Relaxed structures: F-43m GaSb(110) on F-43m DyNiSb(110)

3 cells of GaSb(110) on 3 of DyNiSb(110), with [1-1-2] along [1-1-2]; the film is strained by +3.0% and +3.0% in the plane and −1.5% along its normal. The learned potential PET-MAD placed the film on the substrate, for up to three pairs of terminations. DFT then relaxed up to 6 Å on each side of the interface, with the rest of the substrate held and the rest of the film rigid, and the same atoms of each slab alone.

The interface (30 Dy, 33 Ga, 30 Ni and 63 Sb atoms), relaxed in r2SCAN+rVV10:
156
Lattice="4.4503 6.2937 0 -8.9006 6.2937 0 0 0 57.6" pbc="T T F"
Dy -2.228 3.194 6.922
Dy 2.222 3.194 6.922
Sb -6.675 6.357 6.864
Sb -2.225 6.357 6.864
Sb 2.225 6.357 6.864
Dy -2.228 9.488 6.922
Ni -0.004 1.507 7.115
Ni -4.454 7.801 7.115
Ni -0.003 7.801 7.115
Sb -4.452 3.159 9.155
Sb -0.002 3.159 9.155
Ni -2.225 4.696 9.172
Ni 2.225 4.696 9.172
Dy -4.45 6.29 9.178
Dy 0 6.29 9.178
Sb -4.452 9.453 9.155
Ni -2.225 10.99 9.172
Dy -4.45 12.584 9.178
Ni 0 1.573 11.408
Dy -2.225 3.147 11.408
Dy 2.225 3.147 11.408
Sb -6.675 6.294 11.408
Sb -2.225 6.294 11.408
Sb 2.225 6.294 11.408
Ni -4.45 7.867 11.408
Ni 0 7.867 11.408
Dy -2.225 9.441 11.408
Dy 0 0 13.633
Sb -4.45 3.147 13.633
Sb 0 3.147 13.633
Ni -6.675 4.72 13.633
Ni -2.225 4.72 13.633
Ni 2.225 4.72 13.633
Dy -4.45 6.294 13.633
Dy 0 6.294 13.633
Sb -4.45 9.441 13.633
Ni 0 1.573 15.859
Dy -2.225 3.147 15.859
Dy 2.225 3.147 15.859
Sb -6.675 6.294 15.859
Sb -2.225 6.294 15.859
Sb 2.225 6.294 15.859
Ni -4.45 7.867 15.859
Ni 0 7.867 15.859
Dy -2.225 9.441 15.859
Dy 0 0 18.084
Sb -4.45 3.147 18.084
Sb 0 3.147 18.084
Ni -6.675 4.72 18.084
Ni -2.225 4.72 18.084
Ni 2.225 4.72 18.084
Dy -4.45 6.294 18.084
Dy 0 6.294 18.084
Sb -4.45 9.441 18.084
Ni 0 1.573 20.309
Dy -2.225 3.147 20.309
Dy 2.225 3.147 20.309
Sb -6.675 6.294 20.309
Sb -2.225 6.294 20.309
Sb 2.225 6.294 20.309
Ni -4.45 7.867 20.309
Ni 0 7.867 20.309
Dy -2.225 9.441 20.309
Sb 0.003 3.137 22.516
Ni -6.675 4.726 22.542
Ni -2.223 4.739 22.51
Ni 2.226 4.725 22.525
Dy -4.458 6.302 22.544
Dy 0.003 6.304 22.536
Sb -4.442 9.438 22.523
Sb -0.021 9.45 22.52
Dy -4.442 12.577 22.53
Dy -2.245 3.125 24.678
Sb -2.221 6.299 24.749
Dy -6.658 9.424 24.719
Ni -0.01 1.514 24.761
Sb -6.672 6.309 24.824
Sb 2.228 6.268 24.766
Ni -4.427 7.857 24.762
Ni -0.017 7.91 24.757
Dy -2.247 9.479 24.782
Sb -0.074 3.167 26.783
Sb -4.403 3.353 26.909
Ni 2.161 4.698 26.938
Ni -2.188 4.761 26.892
Ni -6.678 4.793 27.042
Dy 0.018 6.38 26.962
Sb -4.514 9.51 27.017
Dy 4.361 6.342 27.07
Dy -4.323 6.472 27.078
Ga -1.653 5.482 29.085
Sb -6.561 6.46 29.18
Ga -2.804 10.048 29.179
Ga 0.517 2.221 29.308
Sb 1.26 4.775 29.336
Sb -0.725 8.345 29.392
Sb -1.188 1.442 31.292
Sb -4.303 9.65 31.333
Ga -3.51 2.807 31.372
Sb -2.866 5.421 31.414
Ga -5.047 7.024 31.363
Ga 2.607 5.147 31.503
Ga 0.234 1.889 33.482
Sb 0.965 4.493 33.483
Ga -1.267 6.008 33.486
Sb -6.528 6.52 33.496
Sb -0.57 8.608 33.495
Ga -2.763 10.185 33.452
Sb -1.296 1.301 35.604
Ga -3.489 2.886 35.603
Ga 2.445 4.984 35.603
Sb -2.78 5.496 35.604
Ga -4.972 7.082 35.603
Sb -4.263 9.692 35.604
Ga 0.219 1.837 37.731
Sb 0.929 4.447 37.732
Ga -1.264 6.033 37.731
Sb -6.488 6.545 37.732
Sb -0.554 8.643 37.732
Ga -2.747 10.229 37.731
Sb -1.296 1.301 39.86
Ga -3.489 2.886 39.86
Ga 2.445 4.984 39.86
Sb -2.78 5.496 39.86
Ga -4.972 7.082 39.86
Sb -4.263 9.692 39.86
Ga 0.219 1.837 41.988
Sb 0.929 4.447 41.989
Ga -1.264 6.033 41.988
Sb -6.488 6.545 41.989
Sb -0.554 8.643 41.989
Ga -2.747 10.229 41.988
Sb -1.296 1.301 44.117
Ga -3.489 2.886 44.116
Ga 2.445 4.984 44.116
Sb -2.78 5.496 44.117
Ga -4.972 7.082 44.116
Sb -4.263 9.692 44.117
Ga 0.23 1.838 46.242
Ga -1.254 6.033 46.242
Ga -2.737 10.229 46.242
Sb 0.948 4.452 46.255
Sb -6.469 6.549 46.255
Sb -0.535 8.647 46.255
Sb -1.319 1.286 48.359
Ga -3.507 2.873 48.445
Ga 2.427 4.971 48.445
Sb -2.802 5.482 48.359
Ga -4.99 7.069 48.445
Sb -4.286 9.678 48.359
Ga 0.647 1.973 49.97
Ga -0.836 6.168 49.97
Ga -2.32 10.364 49.97
Sb 1.102 4.494 50.715
Sb -6.315 6.592 50.715
Sb -0.382 8.69 50.715

The strained slab of F-43m GaSb(110) alone (33 Ga and 33 Sb atoms), relaxed in r2SCAN+rVV10:
66
Lattice="4.4503 6.2937 0 -8.9006 6.2937 0 0 0 35.84" pbc="T T F"
Sb 1.066 4.5 7.087
Sb -6.35 6.598 7.087
Sb -0.416 8.697 7.086
Ga 0.618 1.981 7.827
Ga -0.866 6.178 7.826
Ga -2.35 10.373 7.827
Sb -1.352 1.288 9.428
Ga -3.538 2.873 9.356
Ga 2.396 4.971 9.356
Sb -2.835 5.483 9.428
Ga -5.02 7.069 9.356
Sb -4.318 9.679 9.428
Ga 0.205 1.843 11.544
Sb 0.924 4.459 11.526
Ga -1.278 6.039 11.544
Sb -6.492 6.557 11.526
Sb -0.559 8.655 11.526
Ga -2.761 10.234 11.544
Sb -1.315 1.308 13.665
Ga -3.508 2.893 13.664
Ga 2.425 4.991 13.664
Sb -2.799 5.503 13.665
Ga -4.992 7.089 13.664
Sb -4.282 9.699 13.665
Ga 0.2 1.844 15.792
Sb 0.91 4.455 15.793
Ga -1.283 6.04 15.792
Sb -6.507 6.552 15.793
Sb -0.574 8.65 15.793
Ga -2.766 10.236 15.792
Sb -1.315 1.308 17.921
Ga -3.508 2.893 17.92
Ga 2.425 4.991 17.92
Sb -2.799 5.503 17.921
Ga -4.992 7.089 17.92
Sb -4.282 9.699 17.921
Ga 0.2 1.844 20.049
Sb 0.91 4.455 20.049
Ga -1.283 6.04 20.049
Sb -6.507 6.552 20.049
Sb -0.574 8.65 20.049
Ga -2.766 10.236 20.049
Sb -1.315 1.308 22.178
Ga -3.508 2.893 22.177
Ga 2.425 4.991 22.177
Sb -2.799 5.503 22.178
Ga -4.992 7.089 22.177
Sb -4.282 9.699 22.178
Ga 0.211 1.845 24.302
Sb 0.929 4.458 24.316
Ga -1.273 6.04 24.302
Sb -6.488 6.556 24.316
Sb -0.554 8.654 24.316
Ga -2.756 10.236 24.302
Sb -1.338 1.293 26.42
Sb -2.822 5.489 26.42
Sb -4.305 9.685 26.42
Ga -3.526 2.881 26.506
Ga 2.408 4.978 26.506
Ga -5.01 7.076 26.506
Ga 0.628 1.98 28.03
Ga -0.855 6.175 28.03
Ga -2.339 10.371 28.03
Sb 1.083 4.501 28.776
Sb -6.334 6.599 28.776
Sb -0.401 8.697 28.776
